Relaxed structures from a DFT study of the reaction O-SiH2I* + NH2 → O-SiHI* + NH3 (hydrogen abstraction by a radical; following O-H* + SiH2I2 → O-SiH2I* + HI; the grafted Si is bonded to one O of the surface) on α-cristobalite SiO2(101) with 4.9 single silanols per nm²

They can include metastable forms, forms that only their symmetry keeps from distorting, and reference structures, such as a clean host or a free molecule. Many lattices were held, and may come from another functional. Learned potentials proposed many of the starting structures, and made any amorphous part.

A slab (19 H, 1 I, 1 N, 64 O and 33 Si atoms, net moment 1 μB), relaxed in r2SCAN+rVV10 with the first 40 atoms held:
118
Lattice="12.8567 0 0 -2.0524 12.6918 0 0 0 25" pbc="T T F"
H 7.08 2.814 6
H 3.353 5.987 6
H -0.375 9.16 6
H 8.755 12.333 6
H 1.73 0.184 6.474
H 10.859 3.357 6.474
H 7.132 6.53 6.474
H 3.405 9.703 6.474
O 5.86 1.102 7.332
O 2.133 4.275 7.332
O 11.262 7.448 7.332
O 7.535 10.621 7.332
Si 6.589 2.542 7.355
Si 2.862 5.715 7.355
Si -0.866 8.888 7.355
Si 8.264 12.061 7.355
Si 2.254 0.294 7.843
O 9.266 0.518 7.774
Si 11.383 3.467 7.843
O 5.539 3.691 7.774
Si 7.656 6.64 7.843
O 1.812 6.864 7.774
Si 3.929 9.813 7.843
O 10.942 10.037 7.774
O 0 2.816 7.898
O 9.129 5.989 7.898
O 5.402 9.162 7.898
O 1.675 12.335 7.898
Si 5.232 0.017 8.345
O 2.383 1.84 8.29
Si 1.505 3.19 8.345
O 11.512 5.013 8.29
Si 10.634 6.363 8.345
O 7.785 8.186 8.29
Si 6.907 9.536 8.345
O 4.058 11.358 8.29
O 7.806 2.577 8.414
O 4.078 5.75 8.414
O 0.351 8.923 8.414
O 9.48 12.096 8.414
Si 9.11 1.722 8.848
O 10.409 2.679 8.865
Si 5.378 4.891 8.853
O 6.679 5.849 8.866
Si 1.65 8.065 8.854
O 2.954 9.02 8.867
Si 10.777 11.237 8.853
O -0.774 12.19 8.867
O 5.241 0.636 9.838
O 1.536 3.844 9.817
O 10.67 7.016 9.818
O 6.908 10.169 9.831
O 5.197 4.302 10.347
O 1.458 7.479 10.348
O 10.544 10.668 10.346
O 8.943 1.155 10.351
O 0.121 2.15 11.227
O 9.177 5.372 11.208
Si 4.587 0.415 11.297
Si 0.871 3.586 11.257
Si 9.985 6.775 11.252
O 5.449 8.553 11.305
Si 6.259 9.955 11.29
O 1.727 11.707 11.308
O 3.595 1.647 11.629
O -0.172 4.775 11.588
O 8.976 7.988 11.583
O 5.268 11.183 11.635
Si 9.441 1.405 11.872
Si 5.68 4.532 11.877
Si 1.923 7.688 11.886
Si 11.066 10.851 11.869
O -0.327 10.204 12.027
O 10.9 0.779 12.141
O 7.151 3.921 12.136
O 3.393 7.066 12.139
O 9.562 2.975 12.23
O 5.799 6.106 12.215
O 2.044 9.248 12.273
O -1.651 12.414 12.262
O 5.768 0.445 12.407
Si 12.459 1.118 12.374
O 2.031 3.636 12.383
Si 8.693 4.329 12.357
O 11.137 6.767 12.389
Si 4.935 7.458 12.388
O 7.437 9.971 12.398
Si 1.193 10.624 12.401
Si -0.399 5.897 12.737
Si 8.749 9.093 12.747
O 8.373 0.659 12.828
Si 3.352 2.781 12.761
O 4.629 3.773 12.846
O 0.872 6.893 12.833
O 10.026 10.081 12.846
Si 5.07 12.333 12.752
O -0.152 1.812 13.83
O 8.923 5.024 13.817
O 5.116 8.049 13.898
O 1.359 11.258 13.871
H 0.757 1.76 14.164
O 2.966 2.114 14.193
H 9.832 4.98 14.151
O -0.747 5.165 14.152
H 6.03 8.2 14.182
O 8.395 8.348 14.153
O 4.927 11.631 14.208
H -0.393 4.276 14.284
H 8.712 7.443 14.264
H 1.819 10.673 14.532
H 3.561 1.452 14.569
H 3.568 9.046 14.963
N 2.742 9.471 15.407
Si 5.083 12.064 15.765
I 6.054 1.541 16.144
H 6.502 12.218 16.138
H 2.55 8.908 16.24
H 4.397 11.059 16.601

A slab (19 H, 1 I, 1 N, 64 O and 33 Si atoms, net moment 1 μB), relaxed in r2SCAN+rVV10 with the first 40 atoms held:
118
Lattice="12.8567 0 0 -2.0524 12.6918 0 0 0 25" pbc="T T F"
H 7.08 2.814 6
H 3.353 5.987 6
H -0.375 9.16 6
H 8.755 12.333 6
H 1.73 0.184 6.474
H 10.859 3.357 6.474
H 7.132 6.53 6.474
H 3.405 9.703 6.474
O 5.86 1.102 7.332
O 2.133 4.275 7.332
O 11.262 7.448 7.332
O 7.535 10.621 7.332
Si 6.589 2.542 7.355
Si 2.862 5.715 7.355
Si -0.866 8.888 7.355
Si 8.264 12.061 7.355
Si 2.254 0.294 7.843
O 9.266 0.518 7.774
Si 11.383 3.467 7.843
O 5.539 3.691 7.774
Si 7.656 6.64 7.843
O 1.812 6.864 7.774
Si 3.929 9.813 7.843
O 10.942 10.037 7.774
O 0 2.816 7.898
O 9.129 5.989 7.898
O 5.402 9.162 7.898
O 1.675 12.335 7.898
Si 5.232 0.017 8.345
O 2.383 1.84 8.29
Si 1.505 3.19 8.345
O 11.512 5.013 8.29
Si 10.634 6.363 8.345
O 7.785 8.186 8.29
Si 6.907 9.536 8.345
O 4.058 11.358 8.29
O 7.806 2.577 8.414
O 4.078 5.75 8.414
O 0.351 8.923 8.414
O 9.48 12.096 8.414
Si 9.11 1.722 8.849
Si 1.649 8.063 8.848
O 10.41 2.679 8.865
Si 5.379 4.893 8.853
O 6.68 5.85 8.865
O 2.952 9.019 8.868
Si 10.778 11.237 8.854
O -0.773 12.191 8.866
O 5.23 0.633 9.84
O 1.539 3.848 9.815
O 10.674 7.019 9.817
O 6.906 10.17 9.832
O 1.444 7.445 10.328
O 10.558 10.668 10.348
O 8.945 1.158 10.353
O 5.201 4.313 10.352
O 0.127 2.16 11.233
O 9.186 5.379 11.212
Si 4.589 0.442 11.31
Si 0.876 3.595 11.257
Si 9.991 6.784 11.252
O 5.44 8.572 11.316
Si 6.263 9.967 11.295
O 1.716 11.745 11.361
O 3.61 1.686 11.639
O -0.165 4.789 11.586
O 8.983 7.996 11.582
O 5.28 11.201 11.642
Si 9.448 1.41 11.873
Si 5.689 4.555 11.878
Si 1.929 7.677 11.852
Si 11.077 10.855 11.873
O -0.318 10.205 12.046
O 10.909 0.784 12.136
O 7.156 3.934 12.136
O 3.393 7.045 12.107
O 9.568 2.981 12.228
O 5.814 6.13 12.213
O 2.061 9.243 12.19
O -1.64 12.42 12.258
O 5.782 0.476 12.406
Si 12.466 1.122 12.375
O 2.031 3.654 12.385
Si 8.7 4.335 12.358
O 11.144 6.777 12.39
Si 4.924 7.466 12.385
O 7.442 9.973 12.4
Si 1.211 10.61 12.409
Si -0.391 5.909 12.734
O 8.386 0.667 12.834
Si 3.361 2.818 12.773
O 0.879 6.915 12.834
Si 8.756 9.099 12.751
O 10.03 10.09 12.847
Si 5.077 12.352 12.757
O 4.636 3.812 12.856
O -0.147 1.811 13.833
O 8.926 5.027 13.82
O 5.043 8.048 13.903
O 1.431 11.134 13.914
H 0.756 1.748 14.179
O 2.98 2.167 14.211
H 9.832 4.981 14.161
O -0.721 5.186 14.158
H 8.701 7.432 14.245
H 5.936 8.253 14.214
O 8.42 8.351 14.157
O 4.925 11.656 14.217
H -0.365 4.298 14.291
H 1.706 10.394 14.54
H 3.662 1.683 14.696
H 1.631 8.186 15.033
H 3.18 8.689 14.961
N 2.255 8.938 15.313
Si 4.292 11.938 15.688
I 6.095 1.678 16.055
H 2.302 8.918 16.326
H 5.266 11.428 16.697

A slab (16 H, 1 I, 64 O and 33 Si atoms, net moment 1 μB), relaxed in r2SCAN+rVV10 with the first 40 atoms held:
114
Lattice="12.8567 0 0 -2.0524 12.6918 0 0 0 25" pbc="T T F"
H 7.08 2.814 6
H 3.353 5.987 6
H -0.375 9.16 6
H 8.755 12.333 6
H 1.73 0.184 6.474
H 10.859 3.357 6.474
H 7.132 6.53 6.474
H 3.405 9.703 6.474
O 5.86 1.102 7.332
O 2.133 4.275 7.332
O 11.262 7.448 7.332
O 7.535 10.621 7.332
Si 6.589 2.542 7.355
Si 2.862 5.715 7.355
Si -0.866 8.888 7.355
Si 8.264 12.061 7.355
Si 2.254 0.294 7.843
O 9.266 0.518 7.774
Si 11.383 3.467 7.843
O 5.539 3.691 7.774
Si 7.656 6.64 7.843
O 1.812 6.864 7.774
Si 3.929 9.813 7.843
O 10.942 10.037 7.774
O 0 2.816 7.898
O 9.129 5.989 7.898
O 5.402 9.162 7.898
O 1.675 12.335 7.898
Si 5.232 0.017 8.345
O 2.383 1.84 8.29
Si 1.505 3.19 8.345
O 11.512 5.013 8.29
Si 10.634 6.363 8.345
O 7.785 8.186 8.29
Si 6.907 9.536 8.345
O 4.058 11.358 8.29
O 7.806 2.577 8.414
O 4.078 5.75 8.414
O 0.351 8.923 8.414
O 9.48 12.096 8.414
Si 9.11 1.721 8.849
Si 10.774 11.237 8.848
O 10.409 2.679 8.864
Si 5.379 4.892 8.853
O 6.68 5.849 8.865
Si 1.651 8.064 8.855
O 2.953 9.022 8.866
O -0.773 12.186 8.868
O 5.251 0.628 9.843
O 1.538 3.832 9.823
O 10.667 7.018 9.817
O 6.917 10.171 9.828
O 8.946 1.146 10.347
O 5.195 4.303 10.347
O 10.514 10.658 10.332
O 1.461 7.489 10.355
O 0.134 2.122 11.23
O 9.196 5.347 11.198
Si 4.602 0.391 11.301
Si 0.881 3.56 11.266
Si 9.989 6.758 11.251
O 5.462 8.532 11.275
Si 6.263 9.94 11.281
O 1.746 11.675 11.282
O 3.599 1.609 11.645
O -0.164 4.744 11.604
O 8.97 7.959 11.596
O 5.268 11.166 11.624
Si 9.442 1.383 11.872
Si 5.684 4.525 11.877
Si 1.929 7.675 11.896
Si 11.042 10.826 11.85
O -0.35 10.158 11.969
O 10.904 0.756 12.133
O 7.158 3.914 12.121
O 3.406 7.076 12.135
O 9.565 2.952 12.231
O 5.797 6.095 12.231
Si 8.702 4.31 12.35
O 2.018 9.236 12.312
Si 1.157 10.601 12.339
O -1.649 12.382 12.253
O 5.761 0.397 12.435
Si 12.462 1.09 12.372
O 2.041 3.599 12.392
O 11.149 6.752 12.38
Si 4.95 7.462 12.388
O 7.436 9.952 12.394
Si -0.396 5.878 12.74
O 8.372 0.636 12.82
Si 3.368 2.753 12.773
O 4.643 3.746 12.839
O 0.883 6.865 12.831
Si 8.74 9.07 12.753
O 10.023 10.054 12.843
Si 5.081 12.299 12.764
O -0.145 1.766 13.833
O 8.93 5.009 13.807
O 1.265 11.351 13.778
O 5.145 8.093 13.874
H 0.765 1.728 14.163
O 3.003 2.094 14.213
H 9.835 4.956 14.151
O -0.764 5.17 14.161
H 6.058 8.177 14.186
O 8.388 8.341 14.165
O 4.989 11.6 14.218
H 8.716 7.443 14.298
H -0.355 4.319 14.356
H 3.582 1.419 14.591
H 1.099 10.862 14.588
Si 4.152 10.838 15.381
H 5.141 10.204 16.293
I 2.918 12.523 16.731

A slab (16 H, 1 I, 64 O and 33 Si atoms, net moment 1 μB), relaxed in r2SCAN+rVV10 with the first 40 atoms held:
114
Lattice="12.8567 0 0 -2.0524 12.6918 0 0 0 25" pbc="T T F"
H 7.08 2.814 6
H 3.353 5.987 6
H -0.375 9.16 6
H 8.755 12.333 6
H 1.73 0.184 6.474
H 10.859 3.357 6.474
H 7.132 6.53 6.474
H 3.405 9.703 6.474
O 5.86 1.102 7.332
O 2.133 4.275 7.332
O 11.262 7.448 7.332
O 7.535 10.621 7.332
Si 6.589 2.542 7.355
Si 2.862 5.715 7.355
Si -0.866 8.888 7.355
Si 8.264 12.061 7.355
Si 2.254 0.294 7.843
O 9.266 0.518 7.774
Si 11.383 3.467 7.843
O 5.539 3.691 7.774
Si 7.656 6.64 7.843
O 1.812 6.864 7.774
Si 3.929 9.813 7.843
O 10.942 10.037 7.774
O 0 2.816 7.898
O 9.129 5.989 7.898
O 5.402 9.162 7.898
O 1.675 12.335 7.898
Si 5.232 0.017 8.345
O 2.383 1.84 8.29
Si 1.505 3.19 8.345
O 11.512 5.013 8.29
Si 10.634 6.363 8.345
O 7.785 8.186 8.29
Si 6.907 9.536 8.345
O 4.058 11.358 8.29
O 7.806 2.577 8.414
O 4.078 5.75 8.414
O 0.351 8.923 8.414
O 9.48 12.096 8.414
Si 9.104 1.721 8.845
O 10.41 2.671 8.866
Si 5.381 4.892 8.851
O 6.681 5.85 8.864
Si 1.65 8.066 8.859
O 2.954 9.02 8.864
Si 10.776 11.238 8.852
O -0.773 12.19 8.868
O 5.266 0.644 9.828
O 1.548 3.8 9.84
O 10.68 7.017 9.816
O 6.922 10.172 9.829
O 8.882 1.145 10.334
O 5.214 4.301 10.345
O 10.544 10.678 10.349
O 1.454 7.515 10.366
O 9.271 5.298 11.193
Si 4.628 0.388 11.282
O 0.143 2.117 11.29
Si 0.923 3.538 11.301
Si 10.026 6.729 11.256
O 5.504 8.512 11.283
Si 6.293 9.923 11.293
O 1.796 11.662 11.282
O 3.595 1.589 11.61
O -0.107 4.734 11.639
O 8.983 7.906 11.611
O 5.29 11.137 11.656
Si 9.434 1.336 11.84
Si 5.73 4.523 11.866
Si 1.955 7.685 11.902
Si 11.075 10.815 11.871
O 10.892 0.658 11.977
O -0.3 10.196 11.986
O 7.204 3.906 12.098
O 3.428 7.057 12.082
O 9.598 2.895 12.234
O 5.829 6.087 12.234
Si 8.754 4.27 12.342
O 2.057 9.237 12.346
O -1.662 12.366 12.341
O 5.803 0.433 12.392
Si 12.409 1.057 12.357
O 2.089 3.55 12.426
O 11.192 6.742 12.377
Si 4.964 7.446 12.387
O 7.481 9.931 12.389
Si 1.213 10.61 12.378
O 8.405 0.592 12.835
Si 3.439 2.719 12.759
O 4.695 3.732 12.83
Si -0.351 5.88 12.759
O 0.922 6.869 12.846
Si 8.772 9.032 12.759
O 10.066 10.003 12.84
Si 5.084 12.288 12.77
O 12.536 1.797 13.807
O 8.978 4.967 13.8
O 5.088 8.052 13.881
O 1.351 11.248 13.867
H 1.141 12.182 13.996
H 9.884 4.931 14.143
O 3.289 1.925 14.175
O -0.724 5.177 14.182
H 5.97 8.25 14.219
O 8.429 8.32 14.178
O 4.878 11.607 14.219
H 8.72 7.408 14.301
H -0.301 4.332 14.373
H 12.498 1.248 14.594
H 3.808 2.233 14.922
Si 4.071 11.772 15.627
H 3.774 10.413 16.146
I 7.587 0.211 17.257

A slab (16 H, 1 I, 64 O and 33 Si atoms, net moment 1 μB), relaxed in r2SCAN+rVV10 with the first 40 atoms held:
114
Lattice="12.8567 0 0 -2.0524 12.6918 0 0 0 25" pbc="T T F"
H 7.08 2.814 6
H 3.353 5.987 6
H -0.375 9.16 6
H 8.755 12.333 6
H 1.73 0.184 6.474
H 10.859 3.357 6.474
H 7.132 6.53 6.474
H 3.405 9.703 6.474
O 5.86 1.102 7.332
O 2.133 4.275 7.332
O 11.262 7.448 7.332
O 7.535 10.621 7.332
Si 6.589 2.542 7.355
Si 2.862 5.715 7.355
Si -0.866 8.888 7.355
Si 8.264 12.061 7.355
Si 2.254 0.294 7.843
O 9.266 0.518 7.774
Si 11.383 3.467 7.843
O 5.539 3.691 7.774
Si 7.656 6.64 7.843
O 1.812 6.864 7.774
Si 3.929 9.813 7.843
O 10.942 10.037 7.774
O 0 2.816 7.898
O 9.129 5.989 7.898
O 5.402 9.162 7.898
O 1.675 12.335 7.898
Si 5.232 0.017 8.345
O 2.383 1.84 8.29
Si 1.505 3.19 8.345
O 11.512 5.013 8.29
Si 10.634 6.363 8.345
O 7.785 8.186 8.29
Si 6.907 9.536 8.345
O 4.058 11.358 8.29
O 7.806 2.577 8.414
O 4.078 5.75 8.414
O 0.351 8.923 8.414
O 9.48 12.096 8.414
Si 9.107 1.72 8.85
O 10.409 2.676 8.864
Si 5.38 4.892 8.852
O 6.68 5.849 8.864
Si 1.649 8.065 8.857
O 2.954 9.02 8.865
Si 10.776 11.238 8.85
O -0.772 12.188 8.867
O 5.259 0.64 9.832
O 1.542 3.815 9.833
O 10.673 7.017 9.816
O 6.913 10.168 9.831
O 8.924 1.146 10.347
O 5.205 4.303 10.347
O 10.536 10.672 10.343
O 1.449 7.504 10.359
O 0.142 2.094 11.237
O 9.238 5.317 11.194
Si 4.62 0.384 11.285
Si 0.893 3.529 11.278
Si 10.011 6.74 11.254
O 5.495 8.515 11.299
Si 6.285 9.927 11.297
O 1.794 11.654 11.288
O 3.588 1.584 11.621
O -0.145 4.713 11.631
O 8.98 7.927 11.607
O 5.284 11.145 11.656
Si 9.443 1.356 11.867
Si 5.712 4.521 11.871
Si 1.946 7.665 11.896
Si 11.076 10.814 11.861
O -0.306 10.176 11.967
O 10.906 0.71 12.078
O 7.185 3.904 12.105
O 3.42 7.041 12.078
O 9.583 2.921 12.243
O 5.815 6.083 12.246
Si 8.731 4.289 12.347
O 2.053 9.218 12.338
O -1.63 12.369 12.305
O 5.791 0.437 12.4
Si 12.448 1.064 12.369
O 2.05 3.54 12.415
O 11.178 6.74 12.373
Si 4.95 7.444 12.396
O 7.475 9.943 12.391
Si 1.206 10.587 12.366
O 8.393 0.605 12.836
Si 3.406 2.728 12.754
O 4.673 3.722 12.829
Si -0.373 5.865 12.751
O 0.911 6.842 12.832
Si 8.769 9.048 12.761
O 10.062 10.022 12.838
Si 5.078 12.295 12.773
O -0.229 1.761 13.834
O 8.949 4.994 13.801
O 5.059 8.048 13.892
O 1.335 11.211 13.864
H 1.038 12.117 14.001
O 3.145 1.995 14.194
H 9.85 4.948 14.155
O -0.751 5.171 14.177
H 5.936 8.26 14.234
O 8.43 8.331 14.178
O 4.864 11.613 14.221
H 0.626 1.645 14.264
H 8.713 7.416 14.295
H -0.356 4.313 14.371
H 3.866 1.971 14.831
Si 3.996 11.787 15.594
H 3.675 10.433 16.108
I 7.422 0.256 17.27

A slab (16 H, 1 I, 64 O and 33 Si atoms, net moment 1 μB), relaxed in r2SCAN+rVV10 with the first 40 atoms held:
114
Lattice="12.8567 0 0 -2.0524 12.6918 0 0 0 25" pbc="T T F"
H 7.08 2.814 6
H 3.353 5.987 6
H -0.375 9.16 6
H 8.755 12.333 6
H 1.73 0.184 6.474
H 10.859 3.357 6.474
H 7.132 6.53 6.474
H 3.405 9.703 6.474
O 5.86 1.102 7.332
O 2.133 4.275 7.332
O 11.262 7.448 7.332
O 7.535 10.621 7.332
Si 6.589 2.542 7.355
Si 2.862 5.715 7.355
Si -0.866 8.888 7.355
Si 8.264 12.061 7.355
Si 2.254 0.294 7.843
O 9.266 0.518 7.774
Si 11.383 3.467 7.843
O 5.539 3.691 7.774
Si 7.656 6.64 7.843
O 1.812 6.864 7.774
Si 3.929 9.813 7.843
O 10.942 10.037 7.774
O 0 2.816 7.898
O 9.129 5.989 7.898
O 5.402 9.162 7.898
O 1.675 12.335 7.898
Si 5.232 0.017 8.345
O 2.383 1.84 8.29
Si 1.505 3.19 8.345
O 11.512 5.013 8.29
Si 10.634 6.363 8.345
O 7.785 8.186 8.29
Si 6.907 9.536 8.345
O 4.058 11.358 8.29
O 7.806 2.577 8.414
O 4.078 5.75 8.414
O 0.351 8.923 8.414
O 9.48 12.096 8.414
Si 10.775 11.237 8.849
Si 9.11 1.722 8.85
O 10.41 2.678 8.865
Si 5.378 4.892 8.854
O 6.68 5.849 8.865
Si 1.65 8.065 8.855
O 2.953 9.021 8.867
O -0.773 12.186 8.869
O 5.245 0.629 9.843
O 1.536 3.834 9.822
O 10.67 7.018 9.817
O 6.919 10.168 9.829
O 10.519 10.66 10.335
O 8.944 1.155 10.353
O 5.193 4.31 10.35
O 1.455 7.493 10.355
O 0.135 2.124 11.233
O 9.198 5.345 11.195
Si 9.988 6.758 11.249
Si 4.597 0.399 11.304
Si 0.879 3.563 11.265
O 5.449 8.541 11.28
Si 6.26 9.942 11.282
O 1.744 11.681 11.296
O 3.597 1.618 11.649
O -0.169 4.747 11.601
O 8.966 7.958 11.587
O 5.273 11.176 11.612
Si 9.438 1.389 11.879
Si 5.68 4.535 11.881
Si 1.922 7.677 11.896
Si 11.039 10.828 11.856
O -0.353 10.163 11.986
O 10.901 0.765 12.14
O 7.154 3.924 12.125
O 3.397 7.074 12.134
O 9.556 2.956 12.249
O 5.793 6.105 12.236
O 2.017 9.237 12.314
O -1.657 12.383 12.262
O 5.762 0.406 12.431
Si 12.46 1.095 12.377
O 2.039 3.609 12.389
Si 8.697 4.319 12.353
O 11.144 6.755 12.381
Si 4.939 7.468 12.393
O 7.431 9.948 12.397
Si 1.157 10.604 12.351
Si -0.4 5.879 12.74
O 8.371 0.634 12.827
Si 3.364 2.764 12.776
O 4.64 3.755 12.843
O 0.875 6.87 12.832
Si 8.736 9.064 12.751
O 10.017 10.053 12.843
Si 5.078 12.301 12.758
O -0.146 1.777 13.836
O 8.924 5.034 13.804
O 1.274 11.346 13.793
O 5.121 8.095 13.881
H 0.766 1.746 14.162
O 2.988 2.112 14.216
H 9.827 4.98 14.151
O -0.763 5.165 14.159
H 6.031 8.19 14.198
O 8.396 8.321 14.158
O 4.972 11.583 14.202
H -0.383 4.294 14.327
H 8.682 7.404 14.253
H 3.584 1.467 14.623
H 1.041 10.868 14.594
Si 4.115 10.944 15.421
H 5.083 10.323 16.366
I 5.036 0.085 16.664
